Relaxed structures from a DFT study of one HCl molecule in densified amorphous SiO2

They can include metastable forms, forms that only their symmetry keeps from distorting, and reference structures, such as a clean host or a free molecule. Many lattices were held, and may come from another functional. Learned potentials proposed many of the starting structures, and made any amorphous part.

A cell of the film with one added HCl (1 Cl, 1 H, 80 O and 40 Si atoms), relaxed in r2SCAN+rVV10:
122
Lattice="11.391 0.0781 -0.3964 0.078 11.807 0.0343 -0.3978 0.0346 11.3801" pbc="T T T"
Si 6.983 1.051 -0.162
Si 10.939 3.834 -0.202
Si 2.349 4.985 0.114
O 3.028 8.87 0.055
Si 4.098 0.87 0.174
O 11.239 2.306 0.269
O 7.326 2.573 0.278
Si 6.594 4.016 0.298
O 7.722 5.18 0.287
Si 10.67 10.663 0.362
Si 4.411 9.6 0.515
O 0.868 10.285 0.662
O 3.97 11.15 0.672
O 3.045 3.86 1.008
O 2.288 6.338 0.993
O 9.864 9.409 0.977
O 10.453 4.614 1.15
O 7.167 11.786 1.089
O 10.226 0.109 1.279
O 4.35 1.752 1.511
Si 10.783 1.572 1.644
O 5.63 4.059 1.6
Si 4.233 3.307 1.934
O 5.017 8.967 1.877
O 8.777 7.431 2.231
O 9.653 2.484 2.373
O 6.311 6.639 2.418
Si 9.267 8.96 2.411
Si 9.786 4.096 2.545
Si 2.318 6.79 2.554
Si 7.147 11.333 2.64
O 1.297 8.047 2.679
O 8.362 4.82 2.761
O 8.024 9.954 2.813
Si 7.827 6.333 2.946
Si 5.265 7.779 2.941
O 0.63 1.346 3.061
O 3.805 7.128 3.091
O 5.614 11.195 3.184
O 2.99 0.356 3.391
O 7.753 0.745 3.432
O 3.849 3.561 3.474
O 1.967 5.512 3.494
O 10.477 8.94 3.51
O 0.97 10.594 3.738
O 10.71 4.399 3.836
Si 1.467 0.292 3.944
Si 0.707 8.997 3.874
Si 4.291 11.354 4.1
Si 2.862 4.477 4.384
O 5.895 8.261 4.375
O 7.873 6.574 4.542
O 3.618 9.932 4.531
Si 8.008 0.764 5.017
O 1.75 3.534 5.074
O 1.548 8.455 5.171
O 9.483 0.206 5.337
O 4.547 0.329 5.444
Si 6.843 7.436 5.432
O 1.429 0.705 5.512
Si 0.211 3.834 5.484
O 3.763 5.215 5.501
O 7.712 2.195 5.722
O 11.029 2.543 5.743
O 7.102 11.457 5.704
Si 2.842 9.23 5.776
O 5.978 6.41 6.311
O 5.76 3.777 6.431
O 9.992 7.061 6.356
O 7.723 8.4 6.407
O 4.038 8.396 6.521
O 10.065 9.693 6.515
O 0.259 4.986 6.615
Si 4.974 5.184 6.569
Si 5.767 11.776 6.56
Si 0.606 1.325 6.77
Si 9.937 11.276 6.768
O 2.194 10.234 6.884
Si 6.738 2.617 6.966
Si 9.257 8.365 6.957
Si 10.52 5.741 7.127
O 9.363 4.616 7.331
O 5.92 1.289 7.429
O 5.455 10.458 7.391
O -0.143 0.1 7.53
Si 4.748 9.07 7.814
Cl 1.796 7.221 7.903
O 8.817 11.548 7.912
O 1.396 2.047 8.005
O 4.418 5.324 8.084
O 7.536 3.103 8.283
O 3.09 0.22 8.45
Si 2.493 10.549 8.448
O 5.796 8.183 8.639
O 9.383 8.274 8.587
Si 8.56 4.274 8.69
O 10.902 6.162 8.652
O 3.633 2.946 8.821
H 2.183 6.51 8.915
O 3.611 9.478 8.879
Si 2.639 1.683 8.983
O 7.749 5.617 9.143
Si 4.039 4.417 9.352
Si 8.427 11.239 9.447
O 1.325 10.329 9.544
Si 10.362 7.393 9.565
O 7.448 9.982 9.597
O 9.481 3.825 9.952
Si 6.399 8.846 10.002
O 7.631 0.714 10.061
O 2.822 5.208 10.123
O 9.804 10.945 10.226
O 5.274 4.261 10.368
O 2.482 1.461 10.609
Si 7.896 6.307 10.615
O 0.196 8.158 10.575
O 5.062 1.016 10.663
O 9.457 6.754 10.759
O 7.022 7.63 10.83
Si 1.18 9.411 10.889
O 5.255 9.535 10.885
O 0.497 4.503 11.06

A cell of the film with one added HCl (1 Cl, 1 H, 80 O and 40 Si atoms), relaxed in r2SCAN+rVV10:
122
Lattice="11.391 0.0781 -0.3964 0.078 11.807 0.0343 -0.3978 0.0346 11.3801" pbc="T T T"
Si 10.87 3.793 -0.187
Si 7.022 1.085 -0.111
Si 2.281 4.892 0.083
O 3.022 8.97 0.15
Si 4.15 0.916 0.161
Si 6.598 4.023 0.226
O 7.678 5.253 0.203
O 11.15 2.264 0.29
O 7.367 2.601 0.364
Si 10.63 10.671 0.395
Si 4.463 9.645 0.528
O 0.842 10.368 0.732
O 4.032 11.201 0.666
H 5.772 6.62 0.822
O 2.152 6.284 0.924
O 9.859 9.387 0.99
O 2.941 3.849 1.106
O 7.149 11.781 1.113
O 10.407 4.585 1.166
O 10.134 0.093 1.324
O 4.378 1.793 1.506
O 5.586 4.138 1.494
Si 10.734 1.544 1.682
Si 4.229 3.348 1.918
O 5.074 9.041 1.913
O 8.792 7.401 2.233
O 6.315 6.693 2.422
Si 9.255 8.94 2.418
O 9.646 2.469 2.455
Si 2.281 6.772 2.47
Si 9.763 4.085 2.574
O 8.324 4.806 2.749
O 1.262 8.028 2.659
Si 7.119 11.296 2.654
O 7.989 9.908 2.813
O 0.618 1.293 3.045
Si 7.83 6.327 2.956
O 3.781 7.152 2.966
Si 5.234 7.825 2.962
O 5.601 11.166 3.239
O 2.985 0.299 3.397
O 7.736 0.693 3.446
O 3.933 3.608 3.479
O 1.989 5.519 3.461
O 10.454 8.924 3.526
O 0.965 10.554 3.764
Si 1.458 0.256 3.942
O 10.688 4.437 3.854
Si 0.686 8.96 3.873
Si 4.279 11.332 4.155
Si 2.889 4.495 4.355
O 5.833 8.22 4.43
O 7.845 6.562 4.548
O 3.618 9.918 4.661
Si 7.97 0.732 5.03
O 1.768 3.529 5.005
O 1.509 8.401 5.174
O 9.469 0.241 5.347
O 4.557 0.366 5.458
O 1.428 0.7 5.503
Si 0.252 3.875 5.464
O 3.749 5.245 5.496
Si 6.823 7.407 5.466
O 7.627 2.177 5.673
O 11.07 2.599 5.755
Si 2.77 9.173 5.837
O 7.097 11.409 5.755
O 10.026 7.092 6.33
O 5.976 6.375 6.351
O 7.72 8.368 6.424
O 5.69 3.741 6.457
O 10.017 9.732 6.544
O 0.381 5.074 6.552
Si 4.937 5.17 6.592
O 3.871 8.258 6.638
Si 5.743 11.74 6.588
Si 0.622 1.344 6.758
Si 9.936 11.321 6.778
O 2.095 10.158 6.949
Si 6.702 2.593 6.952
Si 9.261 8.369 6.961
Si 10.68 5.83 7.114
O 5.315 10.39 7.326
O 9.574 4.69 7.446
O -0.128 0.118 7.512
O 5.945 1.241 7.471
Si 4.666 9.003 7.853
O 8.859 11.671 7.936
O 1.425 2.033 7.997
O 4.36 5.323 8.094
O 7.608 3.133 8.17
O 3.103 0.167 8.439
Si 2.456 10.525 8.489
O 9.416 8.249 8.588
O 3.725 2.855 8.666
Si 8.596 4.293 8.664
O 5.786 8.195 8.659
Si 2.69 1.656 8.937
O -0.132 6.324 8.921
O 3.532 9.404 8.932
O 7.75 5.634 9.07
Si 4.031 4.313 9.306
Si 8.438 11.308 9.447
Si 10.48 7.424 9.532
O 7.403 10.087 9.458
O 1.309 10.397 9.615
O 9.393 3.798 9.986
Si 6.444 8.909 9.973
O 7.693 0.774 10.127
O 2.743 4.908 10.092
O 9.779 10.921 10.249
O 5.323 4.074 10.251
Si 7.962 6.336 10.528
O 2.55 1.504 10.573
O 9.574 6.627 10.635
O 0.199 8.253 10.643
O 5.12 1.065 10.666
O 7.269 7.769 10.745
O 5.327 9.611 10.899
O 0.42 4.425 11.032
Si 1.181 9.498 10.975
Cl 4.519 6.778 11.214

A cell of the film with one added HCl (1 Cl, 1 H, 80 O and 40 Si atoms), relaxed in r2SCAN+rVV10:
122
Lattice="11.391 0.0781 -0.3964 0.078 11.807 0.0343 -0.3978 0.0346 11.3801" pbc="T T T"
Si 7.034 1.073 -0.163
Si 10.91 4.091 -0.059
Si 4.153 0.887 0.115
Si 2.38 5.033 0.125
O 2.993 8.937 0.124
Si 6.598 4.052 0.238
O 7.351 2.611 0.266
O 7.7 5.254 0.26
Si 10.629 10.709 0.361
O 11.32 2.579 0.456
Si 4.421 9.605 0.523
O 4.041 11.172 0.621
O 0.842 10.426 0.658
O 2.95 3.835 1.029
O 2.462 6.383 1.013
O 10.157 0.288 1.073
O 9.937 9.491 1.141
O 7.163 11.813 1.105
O 10.416 4.799 1.311
O 4.37 1.764 1.46
O 5.576 4.108 1.496
Si 10.745 1.657 1.675
Si 4.212 3.313 1.878
O 5.01 8.987 1.899
O 8.694 7.462 2.179
O 9.638 2.559 2.434
O 6.23 6.654 2.476
Si 9.224 8.962 2.478
Si 2.33 6.801 2.575
Si 9.738 4.171 2.654
O 1.207 7.972 2.688
Si 7.109 11.345 2.653
O 8.28 4.842 2.8
Si 7.767 6.369 2.939
O 7.99 9.972 2.853
O 0.582 1.264 3.04
Si 5.224 7.83 3.004
O 3.744 7.247 3.218
O 5.584 11.172 3.198
O 2.965 0.239 3.296
O 3.885 3.528 3.437
O 7.692 0.758 3.461
O 2.006 5.481 3.461
O 10.399 8.847 3.61
O 0.894 10.511 3.673
Si 1.445 0.187 3.857
Si 0.623 8.922 3.885
O 10.645 4.455 3.957
Si 4.26 11.324 4.112
Si 2.89 4.434 4.346
O 5.88 8.305 4.431
O 7.89 6.653 4.524
O 3.594 9.916 4.618
Si 7.962 0.719 5.045
O 1.748 3.504 5.002
O 1.47 8.42 5.187
O 9.442 0.143 5.298
O 4.524 0.363 5.421
O 1.472 0.63 5.403
Si 0.248 3.838 5.511
O 3.797 5.141 5.473
Si 6.843 7.448 5.45
O 11.083 2.519 5.723
O 7.057 11.408 5.733
O 7.702 2.144 5.769
Si 2.762 9.175 5.803
O 5.985 6.375 6.278
O 9.984 6.991 6.362
O 5.783 3.745 6.534
O 7.726 8.376 6.45
O 10.085 9.637 6.488
O 0.391 4.997 6.639
Si 4.981 5.153 6.572
O 3.844 8.222 6.578
Si 5.702 11.727 6.563
Si 0.68 1.267 6.657
Si 9.963 11.225 6.715
O 2.146 10.191 6.918
Si 6.753 2.56 7.032
Si 9.274 8.319 6.952
Si 10.667 5.763 7.169
O 5.282 10.352 7.268
O -0.083 0.026 7.367
O 5.921 1.217 7.469
O 9.595 4.598 7.528
O 1.605 1.966 7.788
Si 4.64 8.957 7.795
O 8.882 11.516 7.892
O 4.362 5.357 8.05
O 7.638 3.059 8.296
O 3.183 0.137 8.485
Si 2.489 10.515 8.471
O 5.739 8.118 8.603
O 9.409 8.251 8.583
O 3.704 2.932 8.766
Si 8.613 4.255 8.758
Si 2.734 1.648 8.905
O 3.525 9.353 8.891
O -0.162 6.309 8.956
O 7.744 5.603 9.094
Cl 10.883 1.423 9.279
Si 4.04 4.419 9.316
O 7.278 10.058 9.402
Si 8.402 11.205 9.402
Si 10.456 7.434 9.545
O 1.311 10.357 9.56
Si 6.374 8.844 9.92
O 7.7 0.7 10.085
O 9.415 3.939 10.145
O 2.836 5.135 10.137
O 9.659 10.675 10.247
O 5.333 4.27 10.27
O 2.547 1.48 10.542
Si 7.934 6.322 10.549
O 5.127 1.04 10.625
O 9.533 6.677 10.664
O 7.162 7.711 10.724
O 0.187 8.239 10.665
H -0.365 1.788 10.902
O 5.239 9.444 10.877
Si 1.167 9.497 10.939
O 0.445 4.742 11.144

A cell of the film with one added HCl (1 Cl, 1 H, 80 O and 40 Si atoms), relaxed in r2SCAN+rVV10:
122
Lattice="11.391 0.0781 -0.3964 0.078 11.807 0.0343 -0.3978 0.0346 11.3801" pbc="T T T"
Si 10.976 3.878 -0.066
Si 6.32 4.106 0.035
Si 2.275 5.117 0.033
O 2.98 8.828 0.07
Si 3.85 0.705 0.17
O 7.695 4.986 0.168
Si 10.7 10.8 0.487
Si 4.352 9.538 0.599
O 0.89 10.427 0.694
Cl 8.569 2.178 0.836
O 3.041 3.924 0.788
O 3.791 11.042 0.849
O -0.004 2.319 0.854
O 6.774 0.066 1.023
O 2.242 6.396 1.013
O 9.927 9.477 1.01
O 10.507 4.664 1.283
O 4.226 1.719 1.373
O 10.406 0.159 1.55
O 5.571 4.011 1.471
Si 4.145 3.283 1.761
Si 10.98 1.649 1.854
O 4.971 8.919 1.959
O 8.78 7.46 2.253
Si 9.268 8.996 2.404
O 6.333 6.606 2.467
Si 2.297 6.81 2.577
Si 7.067 11.342 2.576
O 7.988 9.986 2.688
Si 9.944 4.219 2.752
O 8.449 4.841 2.811
O 1.304 8.087 2.754
O 10.107 2.601 2.866
Si 7.862 6.337 2.986
Si 5.26 7.722 3
O 0.928 1.357 3.093
O 3.798 7.071 3.121
O 3.738 3.495 3.295
O 5.626 11.104 3.288
O 7.751 0.716 3.379
O 3.075 0.257 3.526
O 1.941 5.502 3.468
O 10.448 8.986 3.542
O 1.002 10.595 3.92
O 10.787 4.749 4.032
Si 0.685 9.003 3.966
Si 1.562 0.277 4.082
Si 4.333 11.23 4.237
Si 2.896 4.459 4.282
O 5.878 8.206 4.442
O 7.897 6.572 4.585
O 3.641 9.821 4.695
Si 7.991 0.746 4.974
O 1.819 3.585 5.104
O 3.96 5.162 5.267
O 1.485 8.387 5.264
O 9.468 0.245 5.381
Si 6.862 7.412 5.491
O 4.57 0.248 5.558
O 1.431 0.766 5.625
O 7.638 2.19 5.627
Si 0.325 3.997 5.579
O 7.13 11.428 5.712
O 11.063 2.706 5.772
Si 2.768 9.154 5.898
O 6.002 6.394 6.391
O 10.064 7.081 6.391
O 7.758 8.386 6.44
Si 4.966 5.167 6.527
O 10.093 9.726 6.539
O 5.794 3.779 6.603
Si 5.828 11.721 6.631
O 0.528 5.129 6.729
O 3.877 8.294 6.743
Si 0.569 1.44 6.829
Si 9.916 11.308 6.819
Si 6.799 2.585 6.973
Si 9.298 8.382 6.975
O 2.101 10.196 6.955
Si 10.755 5.865 7.213
O 5.514 10.368 7.422
O 6 1.255 7.471
O 9.705 4.667 7.526
O -0.213 0.227 7.592
O 4.097 5.321 7.872
Si 4.7 9.06 7.925
O 8.799 11.448 7.995
O 1.326 2.194 8.07
O 7.798 3.02 8.171
O 2.953 0.321 8.387
Si 2.438 10.622 8.483
O 9.39 8.285 8.608
Si 8.708 4.231 8.702
O 5.726 8.152 8.751
O -0.151 6.386 9.032
O 3.599 9.612 8.962
Si 2.531 1.747 9.062
O 3.533 3.027 9.096
O 7.784 5.522 9.077
Si 3.801 4.628 9.286
Si 8.345 11.201 9.53
Si 10.39 7.455 9.605
O 1.28 10.346 9.579
O 7.508 9.848 9.762
O 7.298 0.596 9.935
O 2.567 5.417 9.98
O 9.479 3.745 10.083
Si 6.378 8.765 10.114
O 5.052 4.887 10.28
O 9.684 11.222 10.429
O 4.699 0.566 10.518
O 2.233 1.329 10.63
Si 7.883 6.191 10.567
O 9.458 6.643 10.678
O 0.078 8.291 10.745
O 6.027 2.622 10.878
O 7.005 7.496 10.864
Si 6.178 0.995 11.013
H 8.457 2.622 11.013
Si 1.154 9.478 10.96
O 5.236 9.459 11.005
O 0.403 4.626 11.064

A cell of the film with one added HCl (1 Cl, 1 H, 80 O and 40 Si atoms), relaxed in r2SCAN+rVV10:
122
Lattice="11.391 0.0781 -0.3964 0.078 11.807 0.0343 -0.3978 0.0346 11.3801" pbc="T T T"
Si 10.987 3.859 -0.245
Si 6.992 1.105 -0.144
Si 2.315 4.952 0.003
Si 4.134 0.857 0.1
Si 6.526 4.107 0.095
O 3.039 8.895 0.092
O 11.31 2.337 0.24
O 7.691 5.242 0.184
O 7.221 2.649 0.306
Si 10.69 10.705 0.344
Si 4.451 9.595 0.51
O 4.033 11.151 0.648
O 0.897 10.379 0.671
O 2.768 3.732 0.938
O 2.271 6.29 0.919
O 9.91 9.44 0.958
O 10.607 4.656 1.132
O 7.165 11.858 1.127
O 10.216 0.162 1.233
O 5.314 4.281 1.157
O 4.358 1.79 1.4
Si 10.824 1.604 1.604
Si 4.11 3.348 1.739
O 5.068 8.984 1.877
O 8.815 7.438 2.136
O 9.697 2.541 2.323
O 6.345 6.636 2.37
Si 9.286 8.96 2.364
Si 9.892 4.155 2.501
Si 2.307 6.79 2.463
O 1.303 8.065 2.597
Si 7.162 11.305 2.646
O 8.467 4.877 2.652
O 8.005 9.903 2.75
Si 7.871 6.355 2.872
Si 5.279 7.751 2.903
O 0.654 1.336 3.031
O 3.809 7.111 2.971
H 7.459 2.662 3.064
O 5.641 11.182 3.217
O 3.753 3.617 3.279
O 3.02 0.323 3.381
O 7.875 0.615 3.483
O 1.93 5.576 3.474
O 10.481 8.935 3.48
Cl 6.35 3.064 3.574
O 0.988 10.579 3.702
O 10.757 4.428 3.832
Si 0.711 8.983 3.817
Si 1.487 0.274 3.912
Si 4.314 11.344 4.13
Si 2.867 4.511 4.279
O 5.866 8.193 4.371
O 7.924 6.595 4.468
O 3.649 9.928 4.617
O 1.808 3.551 5.029
Si 8.058 0.648 5.081
O 1.533 8.414 5.112
O 3.893 5.184 5.322
O 9.55 0.127 5.36
O 4.593 0.361 5.444
Si 6.875 7.397 5.395
O 1.436 0.685 5.48
Si 0.283 3.869 5.466
O 11.084 2.583 5.726
O 7.121 11.361 5.75
O 7.8 2.07 5.814
Si 2.798 9.172 5.781
O 6.061 6.332 6.28
O 9.996 7.049 6.32
O 7.739 8.379 6.371
O 5.781 3.702 6.498
Si 5.007 5.131 6.488
O 0.389 5.064 6.556
O 3.892 8.241 6.575
O 10.1 9.677 6.597
Si 5.769 11.717 6.575
Si 0.638 1.334 6.738
Si 10.002 11.265 6.819
O 2.12 10.153 6.895
Si 6.782 2.541 7.001
Si 9.262 8.341 6.952
Si 10.673 5.805 7.107
O 5.336 10.364 7.299
O 9.603 4.632 7.444
O -0.084 0.117 7.543
O 5.973 1.203 7.479
Si 4.679 8.973 7.8
O 1.455 2.054 7.947
O 4.276 5.332 7.915
O 8.871 11.625 7.927
O 7.647 3.087 8.244
O 3.122 0.176 8.366
Si 2.485 10.524 8.433
O 5.796 8.16 8.612
O 9.368 8.226 8.584
O 3.698 2.902 8.741
Si 8.631 4.273 8.679
Si 2.697 1.653 8.905
O -0.152 6.337 8.899
O 3.55 9.393 8.873
O 7.807 5.634 9.047
Si 4.057 4.41 9.213
Si 8.436 11.302 9.446
Si 10.461 7.427 9.519
O 7.387 10.087 9.495
O 1.347 10.378 9.567
Si 6.435 8.874 9.936
O 9.429 3.811 10.012
O 5.45 4.279 10.018
O 7.704 0.78 10.13
O 2.917 5.122 10.12
O 9.803 10.926 10.206
O 2.519 1.411 10.52
Si 7.968 6.326 10.517
O 5.108 0.985 10.603
O 9.569 6.656 10.648
O 0.195 8.255 10.609
O 7.199 7.716 10.725
O 0.455 4.556 10.856
Si 1.209 9.475 10.922
O 5.275 9.483 10.861

A cell of the film with one added HCl (1 Cl, 1 H, 80 O and 40 Si atoms), relaxed in r2SCAN+rVV10:
122
Lattice="11.391 0.0781 -0.3964 0.078 11.807 0.0343 -0.3978 0.0346 11.3801" pbc="T T T"
Si 10.977 3.88 -0.086
Si 6.323 4.11 0.004
Si 2.279 5.1 0.004
Si 3.873 0.697 0.145
O 7.695 4.994 0.148
O 2.994 8.823 0.061
Si 10.713 10.794 0.469
Si 4.369 9.533 0.581
O 0.904 10.421 0.682
O -0.006 2.316 0.823
O 3.024 3.896 0.763
O 3.809 11.038 0.83
Cl 8.562 2.201 0.855
O 6.795 0.064 1.011
O 2.264 6.382 0.98
O 9.939 9.473 0.994
O 4.247 1.713 1.346
O 10.524 4.665 1.268
O 5.556 4.028 1.432
O 10.409 0.161 1.523
Si 4.145 3.276 1.731
Si 10.996 1.646 1.827
O 4.999 8.913 1.936
O 8.791 7.456 2.237
Si 9.282 8.991 2.389
O 6.348 6.595 2.453
Si 2.312 6.801 2.543
Si 7.084 11.339 2.564
Si 9.965 4.218 2.739
O 1.314 8.073 2.721
O 8.008 9.985 2.679
O 8.468 4.836 2.797
O 10.143 2.601 2.854
O 0.955 1.342 3.044
Si 7.877 6.331 2.972
Si 5.276 7.713 2.98
O 3.809 7.07 3.089
O 3.743 3.483 3.268
O 5.644 11.094 3.275
O 7.758 0.715 3.372
O 1.954 5.493 3.435
O 3.097 0.248 3.5
O 10.466 8.977 3.523
Si 0.702 8.992 3.935
O 1.021 10.582 3.88
Si 1.58 0.265 4.042
O 10.804 4.751 4.021
Si 4.351 11.224 4.221
Si 2.908 4.454 4.253
O 5.888 8.194 4.426
O 7.912 6.567 4.57
O 3.657 9.817 4.679
Si 7.997 0.741 4.968
O 1.834 3.588 5.088
O 3.979 5.164 5.226
O 1.503 8.377 5.232
O 9.476 0.242 5.365
O 4.582 0.246 5.542
Si 6.873 7.402 5.475
O 1.44 0.753 5.585
O 7.644 2.183 5.624
Si 0.34 3.993 5.567
O 7.139 11.421 5.709
O 11.082 2.698 5.752
Si 2.782 9.143 5.876
O 6.016 6.38 6.374
O 10.069 7.074 6.381
O 7.764 8.378 6.428
Si 4.97 5.159 6.497
O 10.096 9.721 6.523
O 5.785 3.763 6.58
Si 5.833 11.714 6.621
O 0.535 5.121 6.722
O 3.891 8.278 6.717
Si 0.589 1.426 6.797
Si 9.929 11.304 6.8
O 2.11 10.179 6.936
Si 6.796 2.579 6.964
Si 9.305 8.376 6.964
Si 10.759 5.856 7.202
O 5.508 10.362 7.408
O 6.004 1.246 7.466
O 9.707 4.656 7.51
O -0.192 0.214 7.564
O 4.087 5.313 7.834
Si 4.707 9.043 7.905
O 1.359 2.173 8.034
O 8.817 11.458 7.979
O 7.784 3.031 8.164
O 2.98 0.295 8.366
Si 2.449 10.602 8.465
O 9.401 8.286 8.598
Si 8.705 4.236 8.689
O 5.742 8.145 8.731
O 3.599 9.578 8.942
Si 2.559 1.728 9.031
O -0.151 6.376 9.021
O 3.56 3.008 9.061
O 7.796 5.539 9.059
Si 3.81 4.613 9.249
Si 8.364 11.206 9.513
Si 10.399 7.453 9.594
O 1.292 10.339 9.566
O 7.513 9.859 9.733
O 7.334 0.607 9.934
O 2.574 5.388 9.951
O 9.468 3.75 10.073
Si 6.39 8.771 10.091
O 5.069 4.882 10.232
O 9.706 11.206 10.405
O 4.726 0.556 10.499
O 2.258 1.318 10.6
Si 7.891 6.2 10.553
O 9.467 6.648 10.672
O 0.095 8.283 10.73
O 6.037 2.622 10.862
O 7.018 7.509 10.852
Si 1.168 9.472 10.948
Si 6.201 0.996 11.002
H 8.448 2.653 11.033
O 0.4 4.627 11.036
O 5.245 9.464 10.978

A cell of the film with one added HCl (1 Cl, 1 H, 80 O and 40 Si atoms), relaxed in r2SCAN+rVV10:
122
Lattice="11.6422 0.1301 0.0149 0.13 11.452 -0.1312 0.0149 -0.1336 11.8548" pbc="T T T"
O 8.358 1.943 0.023
Si 2.791 4.308 -0.027
O 10.138 4.645 -0.008
Si 9.227 5.985 0.123
O 0.297 7.073 0.147
Si 2.843 1.513 0.318
Si 11.344 3.609 0.313
O 7.658 5.671 0.341
O 10.105 11.435 0.433
O 4.059 0.494 0.609
O 3.151 5.727 0.684
O 3.328 3.001 0.782
Si 5.689 11.44 0.758
Si 3.643 7.248 0.945
Si 6.706 4.525 1.002
O 5.249 7.385 1.069
O 1.576 1.127 1.217
Si 6.364 8.544 1.301
O 9.711 6.803 1.446
Si 7.821 1.927 1.55
O 5.661 10.008 1.552
O 6.442 1.086 1.679
Si 11.305 7.033 1.662
O 7.637 3.49 1.839
O 11.235 3.286 1.901
Si 10.059 11.516 2.041
O 5.707 4.917 2.232
O 0.31 5.592 2.327
O 2.99 7.88 2.285
O 2.328 10.411 2.442
O 8.975 1.342 2.516
Si 1.331 0.305 2.562
O 7.253 8.081 2.565
O 11.541 8.194 2.746
O 9.382 10.234 2.746
O 11.41 0.134 2.777
Si 11.393 4.401 3.077
Si 2.802 9.138 3.301
O 1.797 1.26 3.783
Si 5.889 4.378 3.77
O 9.992 4.629 3.838
O 5.742 2.77 4.018
O 0.943 3.798 4.044
Si 7.635 7.927 4.134
O 4.163 9.571 4.061
O 7.345 4.753 4.339
Si 0.181 8.218 4.332
O 8.821 6.856 4.416
O 1.698 8.775 4.429
Si 9.399 10.16 4.376
O 10.987 2.079 4.619
Si 0.924 2.308 4.649
O 4.702 5.085 4.591
Si 8.817 5.26 4.74
O 8.085 9.339 4.772
O 5.42 0.292 4.928
O 10.736 9.408 4.893
O 6.371 7.504 5.018
O 9.147 0.195 5.119
O 0.11 6.855 5.233
Si 5.427 1.871 5.324
Si 4.552 10.557 5.289
O 2.321 5.465 5.605
Si 10.199 1.243 5.74
Si 3.879 5.707 5.809
O 3.987 2.273 5.938
O 4.035 7.325 5.911
O 3.23 11.279 5.911
O 1.499 2.184 6.139
O 9.035 4.866 6.308
Si 1.065 6.144 6.349
Si 5.47 7.987 6.26
O 5.307 9.594 6.378
O 11.355 0.415 6.495
Si 2.824 1.354 6.571
O 6.42 2.16 6.554
O 9.455 2.271 6.713
O 0.354 4.932 7.136
O 4.44 5.148 7.24
Si 9.13 3.687 7.426
O 1.568 7.218 7.447
O 5.993 7.262 7.637
O 0.639 9.628 7.595
Si 11.404 11.087 7.764
O 9.818 10.65 7.852
Si 6.756 2.176 8.136
O 2.754 1.255 8.169
O 7.789 3.413 8.276
O 7.367 0.699 8.42
Si 5.115 6.093 8.382
Si 1.258 8.436 8.454
O 10.201 4.01 8.581
Si 0.108 4.315 8.615
Si 8.61 11.114 8.836
O 0.341 0.463 9.003
O 1.017 3.042 8.993
Si 1.561 1.53 9.233
O 5.565 2.537 9.206
O 2.627 8.976 9.156
O 3.991 6.816 9.289
O 5.901 5.139 9.414
O 7.817 9.803 9.4
O 0.138 7.986 9.542
O 0.317 5.453 9.742
O 9.4 0.473 9.996
Si 3.821 8.258 9.976
O 5.235 9.048 9.962
Si 5.257 3.835 10.153
O 3.651 4.083 10.412
Si 11.342 6.888 10.495
Si 6.675 9.576 10.524
O 2.313 1.371 10.654
O 9.714 6.736 10.679
O 6.421 11.039 11.181
Si 9.735 1.091 11.4
O 10.995 2.114 11.357
O 3.268 8.042 11.502
O 5.942 3.698 11.623
Cl 0.841 9.944 11.628
O 7.179 8.581 11.732
H 1.855 9.139 11.651
O 1.187 3.929 11.755
